Relaxed surfaces of Ba4LaO5 (I4/m)

Miller indices refer to the conventional cell with roughly a = 8.6 Å, c = 5.4 Å. A slab's termination, or an adsorbate's site, needn't be the most stable one. Unless it was free, the lattice is the bulk crystal's, which may come from another functional.

A (001) slab (16 Ba, 4 La and 20 O atoms), relaxed in r2SCAN:
40
Lattice="8.6287 0 0 0 8.6287 0 0 0 23.9549" pbc="T T F"
Ba 2.589 0.976 7.774
Ba 7.653 2.589 7.774
Ba 0.976 6.04 7.774
Ba 6.04 7.653 7.774
O 5.078 1.99 8.075
O 1.99 3.55 8.075
La 4.314 4.314 8.067
O 6.639 5.078 8.075
O 3.55 6.639 8.075
O 0 0 8.216
O 4.314 4.314 10.442
La 0 0 10.478
O 2.371 0.813 10.456
O 7.816 2.371 10.456
O 0.813 6.258 10.456
O 6.258 7.816 10.456
Ba 5.189 1.698 10.635
Ba 1.698 3.439 10.635
Ba 6.931 5.189 10.635
Ba 3.439 6.931 10.635
Ba 2.617 0.875 13.32
Ba 7.754 2.617 13.32
Ba 0.875 6.012 13.32
Ba 6.012 7.754 13.32
O 0 0 13.513
O 5.127 1.944 13.499
O 1.944 3.501 13.499
La 4.314 4.314 13.477
O 6.685 5.127 13.499
O 3.501 6.685 13.499
O 4.314 4.314 15.739
La 0 0 15.888
O 2.324 0.764 15.88
O 7.865 2.324 15.88
O 0.764 6.304 15.88
O 6.304 7.865 15.88
Ba 5.29 1.726 16.181
Ba 1.726 3.339 16.181
Ba 6.903 5.29 16.181
Ba 3.339 6.903 16.181

A (130) slab (16 Ba, 4 La and 20 O atoms), relaxed in r2SCAN:
40
Lattice="5.4366 0 0 2.7183 13.6432 0 0 0 24.5091" pbc="T T F"
Ba 2.718 8.227 7.724
Ba 2.718 2.872 7.977
Ba 5.437 5.519 8.006
Ba 2.718 13.553 8.016
O 2.718 5.54 8.294
La 5.437 10.845 8.309
O 5.437 13.199 8.334
O 5.437 2.787 8.392
O 5.437 8.426 8.352
O 2.718 10.816 8.379
O 2.718 2.741 10.64
O 5.437 10.861 10.591
O 5.437 0.245 10.692
La 5.437 2.751 10.723
O 5.437 5.27 10.659
Ba 2.718 0.042 10.837
Ba 2.718 5.486 10.857
Ba 5.437 8.111 10.935
Ba 2.718 10.858 10.979
O 2.718 8.193 11.362
O 5.437 2.722 13.147
Ba 5.437 0.056 13.53
Ba 2.718 2.803 13.574
Ba 5.437 5.428 13.652
Ba 5.437 10.872 13.672
O 2.718 5.645 13.85
La 2.718 8.164 13.786
O 2.718 10.67 13.817
O 2.718 0.054 13.918
O 5.437 8.173 13.869
O 5.437 0.099 16.131
O 2.718 8.127 16.117
La 2.718 0.069 16.2
O 2.718 2.488 16.157
O 5.437 5.375 16.215
O 5.437 11.359 16.175
Ba 2.718 5.395 16.503
Ba 5.437 8.043 16.532
Ba 2.718 11.005 16.493
Ba 5.437 2.688 16.785

A (112) slab (20 Ba, 5 La and 25 O atoms), relaxed in r2SCAN:
50
Lattice="6.6796 0 0 0 12.2029 0 0 0 28.7095" pbc="T T F"
Ba 5.579 11.447 7.221
O 6.16 1.128 8.691
Ba 0.361 3.603 8.737
O 0.16 10.328 9.055
Ba 1.922 8.532 9.479
La 1.329 0.071 9.677
O 1.171 5.993 9.792
O 2.134 2.363 10.108
Ba 3.457 5.002 10.288
O 3.088 10.944 10.544
Ba 4.561 1.285 10.754
Ba 5.412 9.708 11.145
O 4.632 7.144 11.159
O 5.723 3.804 11.285
La 0.039 6.118 11.762
O 0.076 0.05 11.921
O 0.992 8.341 12.212
Ba 1.153 2.545 12.448
O 2.178 4.998 12.753
Ba 2.215 10.899 12.928
Ba 3.315 7.302 13.322
O 3.628 1.103 13.403
Ba 4.516 3.691 13.906
O 4.62 10.002 13.86
La 5.573 0 14.355
O 5.573 6.101 14.355
Ba 6.63 8.512 14.803
O 6.527 2.2 14.85
O 0.839 11.1 15.307
Ba 1.152 4.901 15.388
Ba 2.252 1.303 15.781
O 2.29 7.204 15.956
Ba 3.314 9.658 16.262
O 3.475 3.862 16.497
O 4.391 12.153 16.789
La 4.429 6.085 16.947
O 5.424 8.399 17.424
Ba 5.735 2.495 17.564
O 6.514 5.059 17.551
Ba 6.586 10.918 17.956
O 1.379 1.258 18.165
Ba 1.011 7.201 18.421
O 2.333 9.84 18.602
O 3.297 6.21 18.917
La 3.138 12.132 19.033
Ba 2.546 3.671 19.231
O 4.307 1.875 19.655
Ba 4.106 8.6 19.972
O 4.987 11.075 20.019
Ba 5.568 0.756 21.488

A (101) slab (24 Ba, 6 La and 30 O atoms), relaxed in r2SCAN with the first 22 atoms held:
60
Lattice="6.6796 0 0 -2.2125 13.1747 0 0 0 29.5992" pbc="T T F"
O 4.467 1.872 12.5
O 3.361 8.459 12.5
Ba 2.248 6.009 12.961
Ba 1.141 12.597 12.961
O 1.339 3.478 13.555
O 0.233 10.065 13.555
Ba 0.019 1.118 13.88
Ba -1.087 7.705 13.88
O 4.356 5.025 14.376
O 3.25 11.612 14.376
La 3.361 2.808 14.8
La 2.255 9.395 14.8
O 2.365 0.591 15.223
O 1.259 7.178 15.223
Ba 0.023 4.498 15.719
Ba -1.083 11.085 15.719
O 5.383 2.138 16.045
O 4.276 8.725 16.045
Ba 3.368 6.194 16.638
Ba 2.262 12.781 16.638
O 2.255 3.744 17.099
O 1.148 10.331 17.099
Ba 5.226 3.068 7.714
Ba 3.922 10.216 7.99
O 4.515 12.555 8.583
Ba 1.697 5.973 8.767
Ba 0.28 12.554 8.906
O 3.836 1.547 9.058
O 2.714 8.143 9.155
O -0.077 2.916 9.751
O -1.261 9.567 9.966
La 5.751 0.618 10.178
La 4.583 7.425 10.318
O 3.305 5.335 10.703
O 2.205 11.766 10.735
Ba 2.325 2.632 10.875
Ba 1.185 9.246 10.923
O 1.079 0.233 11.571
O -0.143 6.769 11.574
Ba 5.603 4.207 11.781
Ba 4.501 10.881 11.942
Ba 1.114 1.322 17.657
Ba 0.013 7.996 17.818
O 5.759 5.434 18.025
O 4.536 11.97 18.028
Ba 4.431 2.957 18.676
Ba 3.291 9.571 18.724
O 3.41 0.437 18.864
O 2.31 6.868 18.896
La 1.032 4.778 19.281
La -0.135 11.585 19.421
O 0.197 2.636 19.633
O -0.987 9.287 19.848
O 2.902 4.06 20.445
O 1.78 10.656 20.541
Ba 3.124 12.823 20.693
Ba 3.919 6.23 20.833
O -1.112 12.822 21.016
Ba 1.693 1.987 21.609
Ba 0.39 9.135 21.885
